Relaxed structures from a DFT study of the fcc Ir(111) / 2 atomic planes of bcc W(110) / fcc Ir(111) junction

They can include metastable forms and reference structures, such as a clean host or a free molecule. Learned potentials proposed many of the starting structures, and made any amorphous part.

One of the parted halves (Ir75W28), relaxed in r2SCAN with the first 30 atoms held:
103
Lattice="8.1821 0 0 1.4145 11.8735 0 0 0 38" pbc="T T F"
Ir 2.726 1.594 6.5
Ir 5.453 1.594 6.5
Ir 8.181 1.594 6.5
Ir 1.372 3.968 6.5
Ir 4.1 3.968 6.5
Ir 6.827 3.968 6.5
Ir 2.746 6.343 6.5
Ir 5.473 6.343 6.5
Ir 8.201 6.343 6.5
Ir 1.393 8.718 6.5
Ir 4.12 8.718 6.5
Ir 6.847 8.718 6.5
Ir 2.766 11.092 6.5
Ir 5.494 11.092 6.5
Ir 8.221 11.092 6.5
Ir 1.36 0.8 8.713
Ir 4.088 0.8 8.713
Ir 6.815 0.8 8.713
Ir 2.734 3.175 8.713
Ir 5.462 3.175 8.713
Ir 8.189 3.175 8.713
Ir 1.381 5.549 8.713
Ir 4.108 5.549 8.713
Ir 6.835 5.549 8.713
Ir 2.755 7.924 8.713
Ir 5.482 7.924 8.713
Ir 8.209 7.924 8.713
Ir 1.401 10.299 8.713
Ir 4.128 10.299 8.713
Ir 6.856 10.299 8.713
Ir 2.703 0.004 10.888
Ir 5.443 0.009 10.89
Ir 8.165 0.005 10.898
Ir 1.378 2.39 10.897
Ir 4.098 2.384 10.895
Ir 6.832 2.391 10.894
Ir 2.763 4.764 10.904
Ir 5.486 4.758 10.913
Ir 8.211 4.763 10.911
Ir 1.384 7.13 10.913
Ir 4.125 7.132 10.906
Ir 6.849 7.13 10.925
Ir 2.742 9.495 10.893
Ir 5.487 9.501 10.896
Ir 8.205 9.5 10.911
Ir 2.734 1.559 13.105
Ir 5.47 1.59 13.069
Ir 8.216 1.602 13.094
Ir 1.424 3.99 13.113
Ir 4.131 3.956 13.117
Ir 6.878 3.966 13.131
Ir 5.478 6.338 13.137
Ir 2.753 6.36 13.119
Ir 1.38 8.697 13.139
Ir 4.096 8.718 13.099
Ir 6.832 8.724 13.147
Ir 2.74 11.044 13.094
Ir 5.462 11.08 13.073
Ir 8.205 11.097 13.121
Ir 8.22 6.337 13.162
Ir 1.315 0.703 15.292
Ir 4.102 0.831 15.308
Ir 6.829 0.886 15.264
Ir 2.822 3.095 15.349
Ir 8.326 3.164 15.331
Ir 5.451 7.945 15.344
Ir 6.776 10.382 15.315
Ir 5.525 3.192 15.4
Ir 1.503 5.52 15.428
Ir 4.168 5.506 15.357
Ir 2.766 7.926 15.433
Ir 1.248 10.227 15.399
Ir 4.071 10.316 15.384
Ir 6.841 5.528 15.467
Ir 8.108 7.873 15.487
W 4.48 2.173 17.609
W 4.244 8.901 17.631
W 5.15 11.45 17.596
W 6.699 0.401 17.72
W 1.539 1.438 17.691
W 7.417 2.983 17.653
W 2.334 3.952 17.712
W 5.39 4.737 17.653
W 8.412 5.592 17.666
W 3.269 6.421 17.664
W 6.373 7.245 17.672
W 1.267 8.166 17.672
W 7.326 9.744 17.707
W 2.235 10.744 17.658
W 5.182 0.056 19.828
W 8.212 0.911 19.824
W 3.048 1.755 19.828
W 6.023 2.615 19.836
W 0.866 3.485 19.847
W 5.753 9.367 19.844
W 3.637 11.07 19.829
W 3.89 4.31 19.852
W 6.926 5.157 19.862
W 1.788 6.025 19.881
W 4.823 6.838 19.864
W 7.871 7.68 19.884
W 2.741 8.537 19.864
W 8.791 10.212 19.862

One of the parted halves (Ir75), relaxed in r2SCAN with the first 30 atoms held:
75
Lattice="8.1821 0 0 1.4145 11.8735 0 0 0 38" pbc="T T F"
Ir 0.159 1.005 28.866
Ir 2.887 1.005 28.866
Ir 5.614 1.005 28.866
Ir 1.533 3.379 28.866
Ir 4.26 3.379 28.866
Ir 6.988 3.379 28.866
Ir 2.907 5.754 28.866
Ir 5.634 5.754 28.866
Ir 8.362 5.754 28.866
Ir 1.553 8.129 28.866
Ir 4.281 8.129 28.866
Ir 7.008 8.129 28.866
Ir 2.927 10.503 28.866
Ir 5.655 10.503 28.866
Ir 8.382 10.503 28.866
Ir 1.525 1.798 31.079
Ir 4.252 1.798 31.079
Ir 6.979 1.798 31.079
Ir 2.898 4.173 31.079
Ir 5.626 4.173 31.079
Ir 8.353 4.173 31.079
Ir 1.545 6.548 31.079
Ir 4.272 6.548 31.079
Ir 7 6.548 31.079
Ir 2.919 8.922 31.079
Ir 5.646 8.922 31.079
Ir 8.374 8.922 31.079
Ir 1.565 11.297 31.079
Ir 4.293 11.297 31.079
Ir 7.02 11.297 31.079
Ir 0.169 0.999 22.292
Ir 2.897 0.997 22.292
Ir 5.624 0.997 22.291
Ir 1.544 3.373 22.292
Ir 4.27 3.372 22.292
Ir 6.999 3.371 22.292
Ir 2.918 5.747 22.292
Ir 5.644 5.747 22.292
Ir 8.37 5.745 22.293
Ir 1.562 8.121 22.292
Ir 4.291 8.121 22.293
Ir 7.019 8.122 22.293
Ir 2.937 10.496 22.292
Ir 5.663 10.496 22.292
Ir 8.393 10.496 22.292
Ir 1.533 1.792 24.454
Ir 4.262 1.793 24.454
Ir 6.988 1.792 24.453
Ir 2.907 4.167 24.454
Ir 5.636 4.168 24.454
Ir 8.363 4.167 24.454
Ir 1.555 6.543 24.454
Ir 4.282 6.542 24.454
Ir 7.01 6.542 24.455
Ir 2.928 8.917 24.454
Ir 5.656 8.917 24.455
Ir 8.383 8.917 24.454
Ir 1.576 11.291 24.454
Ir 4.303 11.291 24.453
Ir 7.03 11.291 24.454
Ir 1.524 0.211 26.665
Ir 4.251 0.212 26.665
Ir 6.979 0.212 26.665
Ir 2.897 2.586 26.665
Ir 5.625 2.586 26.665
Ir 8.352 2.586 26.665
Ir 1.544 4.961 26.665
Ir 4.271 4.96 26.665
Ir 6.999 4.961 26.665
Ir 2.918 7.336 26.665
Ir 5.645 7.335 26.665
Ir 8.372 7.336 26.665
Ir 1.564 9.71 26.665
Ir 4.292 9.711 26.665
Ir 7.019 9.711 26.665
